Relaxed point defects in Ca4Bi2O9 (P-3c1)

Each is one defect in a periodic cell, named by the atoms that it adds and removes. Nearby atoms may have rearranged, and its site needn't be the most stable one. Unless it was free, the lattice is the bulk crystal's, which may come from another functional.

Bi in place of one O atom (Bi13Ca24O53, charge -2, atomic moments summing to 0.8 μB), loosely relaxed in r2SCAN:
90
Lattice="8.6295 4.9822 0 0 9.9644 0 0 0 15.1212" pbc="T T T"
Ca 5.75 3.327 0.171
Ca 2.818 8.365 0.398
Ca 0.01 3.419 0.79
O 3.603 3.391 1.278
O 6.57 5.224 1.302
O 0.752 8.143 1.295
O 3.879 10.23 1.313
O 6.834 11.465 1.28
O 6.469 8.194 1.42
O 1.129 1.642 1.513
O 1.043 5.215 1.454
O 3.842 6.672 1.648
Bi 8.559 4.957 2.161
Bi 5.73 9.983 2.192
Bi 2.885 4.996 2.343
Ca 8.612 11.667 2.926
Ca 2.883 11.594 2.957
Ca 5.762 6.65 3.055
O 7.312 9.947 3.749
O 4.946 8.674 3.792
O 1.569 9.943 3.847
O 5.019 11.352 3.803
O 2.17 3.601 3.87
O 4.449 4.985 3.904
O 2.049 6.276 3.917
O 7.8 6.294 3.905
O 7.852 13.548 3.902
Ca 0.026 3.297 4.555
Ca 2.87 8.285 4.668
Ca 5.781 13.291 4.754
Bi 0.04 9.929 5.383
Bi 5.76 9.978 5.355
Bi 2.903 4.978 5.466
O 6.855 8.402 6.14
O 0.837 1.721 6.183
O 0.981 4.815 6.206
O 3.901 9.763 6.238
O 3.998 3.446 6.337
O 6.815 4.761 6.344
O 3.701 6.715 6.261
O 1.162 8.424 6.296
O 6.558 11.646 6.302
Ca 5.809 6.633 7.221
Ca 0.055 6.667 7.271
Ca 2.889 11.593 7.254
Ca 0.003 3.305 7.591
Ca 2.943 8.301 7.932
Ca 5.785 13.281 8.007
O 4.747 5.228 8.781
O 1.828 6.517 8.849
O 1.919 10.135 8.839
O 4.672 11.42 8.8
O 1.979 3.28 8.873
O 7.666 6.634 8.879
O 5.086 8.254 8.852
O 7.945 13.225 8.858
O 7.758 9.995 8.951
Bi 2.913 4.99 9.778
Bi 0.061 9.973 9.774
Bi 5.805 9.973 9.776
Ca 0.196 3.332 10.431
Ca 5.727 6.602 10.406
Ca 0.051 6.721 10.533
Ca 2.978 11.515 10.493
O 3.753 3.564 11.081
O 7.08 4.971 11.141
O 6.512 11.4 11.149
O 0.822 1.376 11.236
O 1.329 5.012 11.256
O 6.787 8.481 11.295
O 4.273 9.818 11.273
O 3.704 6.229 11.384
O 0.903 8.642 11.368
Ca 5.785 3.439 12.118
Ca 3.014 8.183 12.335
Bi 2.929 4.835 13.053
Bi 0.112 9.807 13.058
Bi 5.546 10.356 13.134
Bi 7.354 7.778 13.25
O 5.025 4.946 13.693
O 4.473 12.128 13.694
O 7.512 13.034 13.678
O 2.105 9.677 13.844
O 0.732 2.558 13.893
O 4.815 8.373 13.867
O 2.279 6.692 13.964
O 7.694 9.638 14.08
Ca 2.601 1.699 14.802
Ca 0.121 6.556 14.769
Ca 5.274 6.574 15.09

Bi in place of one Ca atom (Bi13Ca23O54, charge +3), loosely relaxed in r2SCAN:
90
Lattice="8.6295 4.9822 0 0 9.9644 0 0 0 15.1212" pbc="T T T"
Ca 0 3.322 0.31
Ca 5.752 3.321 0.331
Ca 2.876 8.302 0.271
O 1.145 1.554 1.34
O 0.952 5.195 1.341
O 3.995 6.551 1.343
O 0.805 8.205 1.346
O 6.532 8.189 1.346
O 3.829 10.144 1.34
O 3.61 3.269 1.365
O 6.78 5.202 1.361
O 6.867 11.446 1.36
Bi 2.847 5.034 2.101
Bi 5.716 9.909 2.1
Bi 0.059 9.957 2.099
Ca 5.741 6.594 2.918
Ca 2.921 11.633 2.913
Ca 8.594 11.655 2.915
O 4.317 4.867 3.722
O 5.133 11.268 3.722
O 7.807 13.752 3.721
O 2.067 6.254 3.794
O 5.048 8.624 3.793
O 1.507 10.023 3.792
O 1.889 3.536 3.88
O 7.876 6.554 3.879
O 7.493 9.827 3.88
Ca 5.751 3.32 4.637
Ca 2.873 8.299 4.596
Bi 0 3.32 4.804
Bi 2.896 4.986 5.363
Bi 5.733 9.974 5.362
Bi 8.627 14.922 5.362
O 0.726 1.825 6.202
O 3.97 3.444 6.197
O 0.928 4.699 6.2
O 6.751 4.806 6.191
O 3.64 6.709 6.196
O 1.114 8.429 6.194
O 6.972 8.418 6.203
O 3.866 9.764 6.191
O 6.53 11.675 6.198
Ca 5.748 6.621 7.266
Ca 2.898 11.633 7.267
Ca 8.61 11.64 7.265
Ca 2.873 8.301 7.934
Ca 5.751 3.321 7.956
Ca -0.001 3.32 8.139
O 1.767 6.463 8.816
O 5.025 8.269 8.811
O 1.834 10.184 8.815
O 7.874 13.227 8.847
O 2.149 3.273 8.855
O 4.747 5.189 8.851
O 7.509 6.471 8.855
O 7.6 10.189 8.858
O 4.639 11.484 8.85
Bi 2.891 4.989 9.766
Bi 5.741 9.977 9.764
Bi 8.625 14.935 9.764
Ca 2.872 1.663 10.479
Ca 0 6.639 10.479
Ca 5.758 6.646 10.479
O 0.763 1.347 11.319
O 3.662 3.642 11.337
O 1.329 4.969 11.32
O 7.078 4.973 11.339
O 3.651 6.332 11.328
O 0.779 8.622 11.328
O 6.537 8.632 11.318
O 4.199 9.96 11.329
O 6.521 11.316 11.337
Ca -0.001 3.322 12.224
Ca 5.754 3.322 12.229
Ca 2.876 8.304 12.205
Bi 2.879 4.978 12.911
Bi 8.627 4.985 12.915
Bi 5.758 9.969 12.913
O 1.77 3.477 13.819
O 4.73 4.774 13.838
O 2.115 6.688 13.804
O 7.877 6.696 13.816
O 4.656 8.454 13.807
O 1.86 9.769 13.806
O 7.613 9.76 13.816
O 5.005 11.674 13.835
O 7.524 13.449 13.84
Ca 2.873 1.662 14.723
Ca 5.759 6.64 14.725
Ca 8.627 11.618 14.723

Bi in place of one Ca atom (Bi13Ca23O54, charge +1), loosely relaxed in r2SCAN:
90
Lattice="8.6295 4.9822 0 0 9.9644 0 0 0 15.1212" pbc="T T T"
Ca 2.878 8.306 0.35
Bi 8.628 8.311 0.319
Ca 5.747 3.32 0.352
O 1.09 1.517 1.301
O 3.631 3.259 1.314
O 1.008 5.173 1.296
O 6.754 5.182 1.317
O 3.991 6.503 1.314
O 0.764 8.23 1.32
O 6.521 8.251 1.297
O 3.873 10.168 1.316
O 6.861 11.48 1.314
Bi 2.902 4.982 2.203
Bi 5.736 9.984 2.208
Bi 8.612 14.92 2.208
Ca 2.869 1.663 2.919
Ca 5.757 6.642 2.92
Ca 8.626 11.618 2.923
O 2.104 3.648 3.772
O 4.43 4.987 3.786
O 2.106 6.316 3.768
O 7.858 6.317 3.773
O 4.976 8.627 3.764
O 1.541 9.961 3.766
O 7.293 9.959 3.77
O 4.971 11.311 3.784
O 7.851 13.592 3.786
Ca 2.873 8.302 4.65
Ca 0.001 3.318 4.659
Ca 5.75 3.321 4.669
Bi 2.875 4.982 5.38
Bi 0.001 9.959 5.375
Bi 5.751 9.961 5.374
O 0.768 1.72 6.237
O 3.98 3.458 6.247
O 0.998 4.787 6.237
O 6.757 4.789 6.241
O 3.638 6.704 6.242
O 1.111 8.436 6.237
O 6.86 8.432 6.233
O 3.876 9.766 6.233
O 6.517 11.679 6.244
Ca 0 6.645 7.219
Ca 5.751 6.644 7.22
Ca 2.879 11.625 7.22
Ca 5.751 3.323 7.904
Ca 2.874 8.302 7.905
Ca 8.628 8.303 7.9
O 2.104 3.262 8.886
O 4.751 5.176 8.883
O 1.766 6.506 8.877
O 7.524 6.517 8.891
O 4.991 8.25 8.877
O 1.871 10.161 8.885
O 7.63 10.155 8.892
O 4.649 11.495 8.884
O 7.86 13.231 8.881
Bi 2.877 4.985 9.747
Bi 8.627 4.984 9.753
Bi 5.751 9.969 9.752
Ca 5.746 6.644 10.462
Ca 0.002 6.652 10.461
Ca 2.88 11.622 10.463
O 1.326 4.991 11.346
O 3.647 6.326 11.342
O 0.771 8.627 11.347
O 6.519 8.618 11.349
O 4.205 9.967 11.346
O 0.783 1.344 11.352
O 3.637 3.641 11.352
O 7.084 4.998 11.357
O 6.54 11.298 11.356
Ca 8.627 8.308 12.137
Ca 5.753 3.322 12.205
Ca 2.875 8.307 12.206
Bi 0.01 0.006 12.919
Bi 2.871 4.993 12.916
Bi 5.75 9.957 12.916
O 1.74 3.45 13.809
O 4.731 4.769 13.805
O 2.106 6.704 13.805
O 7.859 6.736 13.816
O 4.651 8.443 13.81
O 1.873 9.774 13.811
O 7.651 9.754 13.818
O 5.012 11.678 13.808
O 7.516 13.455 13.812
Ca 5.714 6.609 14.765
Ca 2.914 11.612 14.762
Ca 8.624 11.672 14.764

Bi in place of one Ca atom (Bi13Ca23O54, charge +2, atomic moments summing to 0.9 μB), relaxed in r2SCAN:
90
Lattice="8.6295 4.9822 0 0 9.9644 0 0 0 15.1212" pbc="T T T"
Bi 0 3.321 0.267
Ca 5.752 3.322 0.357
Ca 2.875 8.305 0.359
O 1.053 1.59 1.273
O 3.631 3.249 1.308
O 0.964 5.096 1.273
O 6.75 5.193 1.306
O 3.986 6.487 1.305
O 0.753 8.242 1.31
O 6.608 8.255 1.273
O 3.885 10.168 1.309
O 6.872 11.481 1.305
Bi 2.907 4.962 2.211
Bi 5.75 10.001 2.213
Bi 8.595 14.922 2.211
Ca 2.882 1.666 2.928
Ca 5.754 6.632 2.926
Ca 8.619 11.625 2.928
O 2.105 6.313 3.724
O 4.982 8.628 3.722
O 1.538 9.964 3.722
O 2.102 3.642 3.766
O 4.432 4.975 3.779
O 7.857 6.318 3.763
O 7.297 9.961 3.764
O 4.981 11.316 3.779
O 7.843 13.598 3.78
Ca 2.875 8.302 4.624
Ca 8.628 8.301 4.646
Ca 5.751 3.321 4.679
Bi 2.875 4.979 5.374
Bi 8.628 4.981 5.372
Bi 5.754 9.962 5.372
O 0.776 1.719 6.223
O 3.974 3.458 6.247
O 0.993 4.798 6.219
O 6.76 4.793 6.245
O 3.641 6.708 6.215
O 1.112 8.432 6.212
O 6.853 8.425 6.221
O 3.871 9.767 6.209
O 6.518 11.674 6.25
Ca 0 6.648 7.222
Ca 5.749 6.643 7.223
Ca 2.88 11.624 7.222
Ca 5.75 3.322 7.907
Ca 2.874 8.302 7.893
Ca 8.627 8.304 7.888
O 2.095 3.264 8.899
O 4.748 5.167 8.899
O 1.772 6.508 8.882
O 7.527 6.524 8.903
O 4.987 8.254 8.881
O 7.634 10.148 8.906
O 1.869 10.157 8.887
O 4.655 11.497 8.897
O 7.854 13.237 8.895
Bi 2.871 4.983 9.756
Bi 8.628 4.99 9.758
Bi 5.755 9.966 9.758
Ca 5.737 6.644 10.46
Ca 0.005 6.66 10.46
Ca 2.883 11.616 10.461
O 0.797 1.34 11.372
O 3.609 3.629 11.387
O 1.319 5.006 11.37
O 7.087 5.028 11.39
O 3.648 6.32 11.357
O 0.766 8.631 11.359
O 6.509 8.607 11.37
O 4.209 9.97 11.359
O 6.562 11.282 11.389
Ca 8.627 8.307 12.094
Ca 5.753 3.324 12.203
Ca 2.875 8.307 12.207
Bi 2.859 5.002 12.921
Bi 5.747 9.944 12.92
Bi 0.022 9.974 12.923
O 1.697 3.437 13.845
O 4.706 4.745 13.822
O 2.101 6.702 13.826
O 7.876 6.78 13.847
O 4.651 8.441 13.83
O 7.682 9.717 13.848
O 1.875 9.778 13.829
O 5.046 11.671 13.823
O 7.508 13.486 13.825
Ca 5.702 6.592 14.756
Ca 2.944 11.607 14.756
Ca 8.609 11.69 14.757
